Relaxed crystal structures

ZrMo2O8 (Pmn21), relaxed in HSE06:
{"group": "Pmn2_1", "cell": {"a": 5.885, "b": 7.453, "c": 9.189}, "sites": [["Zr", "2a", 0, 0.2416, 0], ["Mo", "2a", 0, 0.0655, 0.3947], ["Mo", "2a", 0, 0.5557, 0.6825], ["O", "2a", 0, 0.1212, 0.2072], ["O", "2a", 0, 0.2544, 0.4953], ["O", "2a", 0, 0.3628, 0.7993], ["O", "2a", 0, 0.7317, 0.7956], ["O", "4b", 0.243, 0.9342, 0.4385], ["O", "4b", 0.2479, 0.4172, 0.077]]}

Sn(SO4)2 (P21/c), relaxed in HSE06:
{"group": "P2_1/c", "cell": {"a": 5.2, "b": 7.286, "c": 9.312, "beta": 123.51}, "sites": [["Sn", "2a", 0, 0, 0], ["S", "4e", 0.3155, 0.3142, 0.3067], ["O", "4e", 0.1846, 0.455, 0.1824], ["O", "4e", 0.2182, 0.1247, 0.2359], ["O", "4e", 0.241, 0.3287, 0.4408], ["O", "4e", 0.661, 0.3072, 0.4066]]}

Ge(SO4)2 (P21/c), relaxed in HSE06:
{"group": "P2_1/c", "cell": {"a": 4.96, "b": 6.943, "c": 8.934, "beta": 123.77}, "sites": [["Ge", "2a", 0, 0, 0], ["S", "4e", 0.3103, 0.3187, 0.3038], ["O", "4e", 0.1745, 0.4665, 0.1752], ["O", "4e", 0.2162, 0.1187, 0.2298], ["O", "4e", 0.2267, 0.3303, 0.4417], ["O", "4e", 0.675, 0.3132, 0.4131]]}

Sn(SO4)2 (P-3), relaxed in HSE06:
{"group": "P-3", "cell": {"a": 4.878, "c": 7.964}, "sites": [["Sn", "1a", 0, 0, 0], ["S", "2d", "1/3", "2/3", 0.2215], ["O", "2d", "1/3", "2/3", 0.3975], ["O", "6g", 0.0666, 0.3677, 0.1488]]}

Sn(SO4)2 (Pa-3), relaxed in HSE06:
{"group": "Pa-3", "cell": {"a": 8.047}, "sites": [["Sn", "4a", 0, 0, 0], ["S", "8c", 0.3445, 0.3445, 0.3445], ["O", "8c", 0.2432, 0.2432, 0.2432], ["O", "24d", 0.0439, 0.9578, 0.248]]}

Sn(SO4)2 (P21/c), relaxed in HSE06:
{"group": "P2_1/c", "cell": {"a": 5.124, "b": 10.801, "c": 10.916, "beta": 91.88}, "sites": [["Sn", "2a", 0, 0, 0], ["Sn", "2d", 0.5, 0.5, 0], ["S", "4e", 0.4905, 0.1951, 0.0402], ["S", "4e", 0.0221, 0.5358, 0.1878], ["O", "4e", 0.2177, 0.1538, 1.0065], ["O", "4e", 0.6687, 0.1068, -0.0213], ["O", "4e", 0.5126, 0.3134, 0.9716], ["O", "4e", 0.5372, 0.2044, 0.1679], ["O", "4e", 0.2773, 0.4817, 0.1493], ["O", "4e", 0.8192, 0.4675, 0.1121], ["O", "4e", 0.9976, 0.4871, 0.314], ["O", "4e", 0.0024, 0.6654, 0.1764]]}

Sn(SO4)2 (Pc), relaxed in HSE06:
{"group": "Pn", "cell": {"a": 5.109, "b": 7.611, "c": 7.71, "beta": 89.29}, "sites": [["Sn", "2a", 0, 0.2493, 0], ["S", "2a", 0.4906, 0.4115, 0.2196], ["S", "2a", 0.521, -0.002, 0.8686], ["O", "2a", 0.2233, 0.4193, 0.1401], ["O", "2a", 0.6802, 0.3956, 0.0698], ["O", "2a", 0.5343, 0.5907, 0.2876], ["O", "2a", 0.5158, 0.2752, 0.3425], ["O", "2a", 0.7812, 0.0882, 0.8521], ["O", "2a", 0.3313, 0.144, 0.8983], ["O", "2a", 0.4682, 0.9357, 0.6889], ["O", "2a", 0.5113, 0.8655, 0.9958]]}

Si(SO4)2 (Pnnm), relaxed in HSE06:
{"group": "Pnnm", "cell": {"a": 6.714, "b": 7.294, "c": 4.841}, "sites": [["Si", "2a", 0, 0, 0], ["S", "4g", 0.3239, 0.301, 0], ["O", "4g", 0.1191, 0.2207, 0], ["O", "4g", 0.4788, 0.1728, 0], ["O", "8h", 0.1729, 0.9269, 0.2549]]}

Si(SO4)2 (Pnnm), relaxed in HSEsol:
{"group": "Pnnm", "cell": {"a": 6.635, "b": 7.234, "c": 4.821}, "sites": [["Si", "2a", 0, 0, 0], ["S", "4g", 0.3221, 0.3029, 0], ["O", "4g", 0.1155, 0.2221, 0], ["O", "4g", 0.4786, 0.1738, 0], ["O", "8h", 0.175, 0.9292, 0.2549]]}

Sn(SO4)2 (P21/c), relaxed in r2SCAN:
{"group": "P2_1/n", "cell": {"a": 7.783, "b": 8.492, "c": 8.736, "beta": 92.6}, "sites": [["Sn", "4e", 0.0037, 0.249, 0.1695], ["S", "4e", 0.2593, 0.4624, 0.4226], ["S", "4e", 0.6832, 0.0925, 0.3648], ["O", "4e", 0.128, 0.3571, 0.3486], ["O", "4e", 0.3301, 0.5619, 0.2973], ["O", "4e", 0.4049, 0.3567, 0.4756], ["O", "4e", 0.1943, 0.5532, 0.5432], ["O", "4e", 0.8641, 0.1321, 0.3279], ["O", "4e", 0.6829, 0.9143, 0.3651], ["O", "4e", 0.6705, 0.1352, 0.5313], ["O", "4e", 0.5544, 0.1605, 0.2655]]}

Cd(ClO4)2 (Pa-3), relaxed in HSE06:
{"group": "Pa-3", "cell": {"a": 8.547}, "sites": [["Cd", "4a", 0, 0, 0], ["Cl", "8c", 0.3544, 0.3544, 0.3544], ["O", "8c", 0.2592, 0.2592, 0.2592], ["O", "24d", 0.0501, 0.9587, 0.2616]]}

CdRe2O8 (Pa-3), relaxed in HSE06:
{"group": "Pa-3", "cell": {"a": 9.401}, "sites": [["Cd", "4a", 0, 0, 0], ["Re", "8c", 0.3356, 0.3356, 0.3356], ["O", "8c", 0.2319, 0.2319, 0.2319], ["O", "24d", 0.0571, 0.9397, 0.2287]]}

Si(SO4)2 (P21/c), relaxed in HSE06:
{"group": "P2_1/n", "cell": {"a": 7.29, "b": 7.836, "c": 8.305, "beta": 92.53}, "sites": [["Si", "4e", 0.0034, 0.2495, 0.166], ["S", "4e", 0.2556, 0.4587, 0.42], ["S", "4e", 0.6705, 0.1071, 0.3551], ["O", "4e", 0.1332, 0.345, 0.3237], ["O", "4e", 0.3527, 0.5667, 0.3025], ["O", "4e", 0.398, 0.3449, 0.4964], ["O", "4e", 0.1679, 0.5553, 0.5356], ["O", "4e", 0.863, 0.142, 0.3119], ["O", "4e", 0.6579, 0.9153, 0.3536], ["O", "4e", 0.6597, 0.1499, 0.531], ["O", "4e", 0.5374, 0.1881, 0.2535]]}
